Relaxed structures: Fm-3m LiF(100) on Fd-3m ZnGa2O4(100)

4 cells of LiF(100) on 1 of ZnGa2O4(100), with [01-1] along [011]; the film is strained by +4.9% and +4.9% in the plane and −2.7% along its normal. The learned potential PET-MAD placed the film on the substrate, for up to three pairs of terminations. DFT then relaxed up to 6 Å on each side of the interface, with the rest of the substrate held and the rest of the film rigid, and the same atoms of each slab alone.

The interface (36 F, 18 Ga, 36 Li, 36 O and 9 Zn atoms), relaxed in r2SCAN+rVV10:
135
Lattice="5.8848 0 0 0 5.8848 0 0 0 50.4" pbc="T T F"
O 1.43 2.676 6.912
O 4.224 3.878 6.932
Ga 5.842 3.439 7.275
Zn 2.922 2.997 7.968
O 0.058 4.543 9.021
O 5.827 1.24 9.07
O 2.95 1.308 9.194
Ga 4.431 5.833 9.219
Ga 1.42 0.058 9.273
O 2.896 4.616 9.276
Zn 0.006 2.873 10.199
O 1.605 0.027 11.206
Ga 2.963 1.48 11.231
Ga 2.927 4.418 11.249
O 4.273 5.873 11.178
O 1.61 2.937 11.328
O 4.279 2.945 11.325
Zn 5.872 0.001 12.314
O 2.942 1.605 13.226
O 2.942 4.279 13.226
Ga 1.471 2.942 13.321
Ga 4.414 2.942 13.321
O 0 1.605 13.416
O 0 4.279 13.416
Zn 2.942 0 14.361
O 1.337 2.942 15.306
O 4.548 2.942 15.306
Ga 0 1.471 15.401
Ga 0 4.414 15.401
O 1.337 0 15.496
O 4.548 0 15.496
Zn 2.942 2.942 16.442
O 0 1.337 17.387
O 0 4.548 17.387
Ga 1.471 0 17.482
Ga 4.414 0 17.482
O 2.942 1.337 17.577
O 2.942 4.548 17.577
Zn 0 2.942 18.522
O 1.605 0 19.468
O 4.279 0 19.468
Ga 2.942 1.471 19.563
Ga 2.942 4.414 19.563
O 1.605 2.942 19.657
O 4.279 2.942 19.657
Zn 0.001 0 20.571
O 2.937 1.602 21.563
Ga 1.48 2.942 21.644
Ga 4.409 2.942 21.631
O 2.936 4.282 21.563
O 0.021 1.611 21.679
O 0.022 4.273 21.679
Zn 2.962 -0.001 22.74
Ga 5.837 1.432 23.614
O 4.576 2.942 23.602
Ga 5.837 4.452 23.614
O 4.639 0 23.714
O 1.249 2.942 23.661
O 1.308 0 23.979
Zn 2.921 2.94 24.819
Ga 2.292 0.001 25.723
O 3.112 4.374 25.95
O 3.119 1.509 25.954
F 0.987 0.009 27.129
Li 3.236 1.62 27.839
Li 3.156 4.185 27.83
Li 0.015 1.542 27.976
F 1.462 2.958 28.004
Li 5.833 4.399 27.973
F 4.566 2.938 28.073
F 4.372 5.875 28.069
F 0.098 1.42 29.916
F 2.955 1.457 29.901
Li 1.535 2.945 29.869
Li 4.468 2.946 29.944
F 2.95 4.421 29.907
F 0.088 4.469 29.92
Li 4.423 5.88 29.902
Li 1.534 5.882 30.025
F 4.467 2.941 31.847
F 1.528 0 31.89
F 4.455 0 31.857
Li 0.054 1.469 31.85
Li 2.987 1.476 31.851
F 1.519 2.942 31.857
Li 0.052 4.415 31.852
Li 2.985 4.406 31.852
Li 1.52 -0.001 33.793
Li 4.463 -0.001 33.793
F 0.049 1.471 33.793
F 2.992 1.471 33.793
Li 1.52 2.942 33.793
Li 4.463 2.942 33.793
F 0.049 4.413 33.793
F 2.992 4.413 33.793
F 1.52 -0.001 35.722
F 4.463 -0.001 35.722
Li 0.049 1.471 35.722
Li 2.992 1.471 35.722
F 1.52 2.942 35.722
F 4.463 2.942 35.722
Li 0.049 4.413 35.722
Li 2.992 4.413 35.722
Li 1.52 -0.001 37.651
Li 4.463 -0.001 37.651
F 0.049 1.471 37.651
F 2.992 1.471 37.651
Li 1.52 2.942 37.651
Li 4.463 2.942 37.651
F 0.049 4.413 37.651
F 2.992 4.413 37.651
F 1.52 -0.001 39.581
F 4.463 -0.001 39.581
Li 0.049 1.471 39.581
Li 2.992 1.471 39.581
F 1.52 2.942 39.581
F 4.463 2.942 39.581
Li 0.049 4.413 39.581
Li 2.992 4.413 39.581
Li 1.532 0.006 41.526
Li 4.474 0.006 41.526
F 0.049 1.468 41.514
F 2.991 1.468 41.514
Li 1.532 2.949 41.526
Li 4.474 2.949 41.526
F 0.049 4.41 41.514
F 2.991 4.41 41.514
Li 0.051 1.471 43.412
Li 2.993 1.471 43.412
Li 0.051 4.413 43.412
Li 2.993 4.413 43.412
F 1.524 2.94 43.489
F 4.466 2.94 43.489
F 1.524 5.883 43.489
F 4.466 5.883 43.489

The strained slab of Fm-3m LiF(100) alone (36 F and 36 Li atoms), relaxed in r2SCAN+rVV10:
72
Lattice="5.8848 0 0 0 5.8848 0 0 0 28.8" pbc="T T F"
F 1.521 0.001 6.647
F 4.463 0 6.647
F 1.52 2.943 6.647
F 4.462 2.942 6.647
Li 0.045 1.475 6.706
Li 2.986 1.478 6.706
Li 0.05 4.418 6.707
Li 2.991 4.418 6.707
Li 1.517 0.002 8.593
Li 4.457 0.001 8.592
F 0.05 1.474 8.607
F 2.991 1.473 8.608
Li 1.513 2.943 8.595
Li 4.457 2.943 8.593
F 0.051 4.415 8.607
F 2.993 4.416 8.607
F 1.521 0.003 10.54
F 4.463 0.002 10.539
Li 0.042 1.473 10.542
Li 2.985 1.472 10.541
F 1.52 2.945 10.54
F 4.463 2.945 10.54
Li 0.043 4.416 10.54
Li 2.986 4.415 10.542
Li 1.518 0.003 12.476
Li 4.46 0.003 12.476
F 0.047 1.474 12.476
F 2.989 1.474 12.476
Li 1.518 2.945 12.476
Li 4.46 2.945 12.476
F 0.047 4.416 12.476
F 2.989 4.416 12.476
F 1.518 0.003 14.405
F 4.46 0.003 14.405
Li 0.047 1.474 14.405
Li 2.989 1.474 14.405
F 1.518 2.945 14.405
F 4.46 2.945 14.405
Li 0.047 4.416 14.405
Li 2.989 4.416 14.405
Li 1.518 0.003 16.334
Li 4.46 0.003 16.334
F 0.047 1.474 16.334
F 2.989 1.474 16.334
Li 1.518 2.945 16.334
Li 4.46 2.945 16.334
F 0.047 4.416 16.334
F 2.989 4.416 16.334
F 1.518 0.003 18.263
F 4.46 0.003 18.263
Li 0.047 1.474 18.263
Li 2.989 1.474 18.263
F 1.518 2.945 18.263
F 4.46 2.945 18.263
Li 0.047 4.416 18.263
Li 2.989 4.416 18.263
Li 1.53 0.01 20.208
Li 4.472 0.01 20.208
F 0.046 1.471 20.196
F 2.989 1.471 20.196
Li 1.53 2.952 20.208
Li 4.472 2.952 20.208
F 0.046 4.413 20.196
F 2.989 4.413 20.196
Li 0.049 1.474 22.095
Li 2.991 1.474 22.095
Li 0.049 4.416 22.095
Li 2.991 4.416 22.095
F 1.522 0.001 22.171
F 4.464 0.001 22.171
F 1.522 2.943 22.171
F 4.464 2.943 22.171

The interface (36 F, 18 Ga, 36 Li, 36 O and 9 Zn atoms), relaxed in r2SCAN+rVV10:
135
Lattice="5.8848 0 0 0 5.8848 0 0 0 50.4" pbc="T T F"
O 1.332 3.342 6.817
O 4.409 5.254 7.205
Ga 5.814 4.226 7.289
Zn 2.412 2.984 8.284
Ga 4.343 5.882 9.006
O 5.83 1.241 9.134
O 2.846 1.336 9.223
O 0.041 4.487 9.221
O 2.821 4.586 9.36
Ga 1.335 0.024 9.45
Zn 5.871 2.815 10.287
O 4.246 0.009 11.166
O 1.597 0.03 11.329
Ga 2.969 1.47 11.318
Ga 2.954 4.426 11.319
O 1.618 2.926 11.403
O 4.271 2.94 11.402
Zn 5.804 0 12.363
O 2.942 1.605 13.297
O 2.942 4.279 13.297
Ga 1.471 2.942 13.393
Ga 4.414 2.942 13.393
O 0 1.605 13.487
O 0 4.279 13.487
Zn 2.942 0 14.433
O 1.337 2.942 15.378
O 4.548 2.942 15.378
Ga 0 1.471 15.473
Ga 0 4.414 15.473
O 1.337 0 15.568
O 4.548 0 15.568
Zn 2.942 2.942 16.513
O 0 1.337 17.459
O 0 4.548 17.459
Ga 1.471 0 17.554
Ga 4.414 0 17.554
O 2.942 1.337 17.649
O 2.942 4.548 17.649
Zn 0 2.942 18.594
O 1.605 0 19.539
O 4.279 0 19.539
Ga 2.942 1.471 19.634
Ga 2.942 4.414 19.634
O 1.605 2.942 19.729
O 4.279 2.942 19.729
Zn 5.883 5.811 20.666
O 2.952 1.614 21.628
O 2.945 4.272 21.623
O 5.875 1.601 21.692
Ga 1.463 2.96 21.708
Ga 4.421 2.965 21.703
O 5.883 4.25 21.851
Zn 3.016 5.86 22.765
Ga 5.876 1.331 23.567
O 1.3 2.83 23.673
O 4.563 2.852 23.752
O 4.629 5.852 23.845
O 1.374 0.018 23.883
Ga 5.862 4.365 24.002
Zn 2.933 2.336 24.625
O 0.422 4.439 25.837
Ga 1.588 5.773 25.909
O 2.67 1.254 26.082
Li 5.864 4.205 27.84
F 1.637 5.588 27.918
Li 3.088 1.37 27.978
F 1.475 2.771 28.15
F 4.441 2.83 28.073
F 4.571 5.795 28.074
Li 5.816 1.475 28.197
Li 2.986 4.1 28.209
F 0.07 1.312 30.038
F 2.998 1.299 29.991
Li 1.498 2.779 30.029
Li 4.472 2.824 30.048
F 0.063 4.274 30.017
F 3.005 4.264 30.04
Li 1.527 5.715 30.024
Li 4.498 5.724 29.985
Li 3.004 1.309 31.941
Li 0.056 1.31 31.967
F 1.533 2.786 31.957
F 4.474 2.787 31.955
Li 0.06 4.266 31.951
Li 3 4.266 31.968
F 1.535 5.729 31.956
F 4.476 5.732 31.954
F 0.061 1.316 33.89
F 3.003 1.316 33.89
Li 1.532 2.788 33.89
Li 4.474 2.788 33.89
F 0.061 4.259 33.89
F 3.003 4.259 33.89
Li 1.532 5.73 33.89
Li 4.474 5.73 33.89
Li 0.061 1.316 35.819
Li 3.003 1.316 35.819
F 1.532 2.788 35.819
F 4.474 2.788 35.819
Li 0.061 4.259 35.819
Li 3.003 4.259 35.819
F 1.532 5.73 35.819
F 4.474 5.73 35.819
F 0.061 1.316 37.748
F 3.003 1.316 37.748
Li 1.532 2.788 37.748
Li 4.474 2.788 37.748
F 0.061 4.259 37.748
F 3.003 4.259 37.748
Li 1.532 5.73 37.748
Li 4.474 5.73 37.748
Li 0.061 1.316 39.677
Li 3.003 1.316 39.677
F 1.532 2.788 39.677
F 4.474 2.788 39.677
Li 0.061 4.259 39.677
Li 3.003 4.259 39.677
F 1.532 5.73 39.677
F 4.474 5.73 39.677
F 0.06 1.313 41.611
F 3.003 1.313 41.611
Li 1.544 2.794 41.622
Li 4.486 2.794 41.622
F 0.06 4.256 41.611
F 3.003 4.256 41.611
Li 1.544 5.737 41.622
Li 4.486 5.737 41.622
Li 0.063 1.316 43.509
Li 3.005 1.316 43.509
Li 0.063 4.259 43.509
Li 3.005 4.259 43.509
F 1.536 2.786 43.585
F 4.478 2.786 43.585
F 1.536 5.728 43.585
F 4.478 5.728 43.585
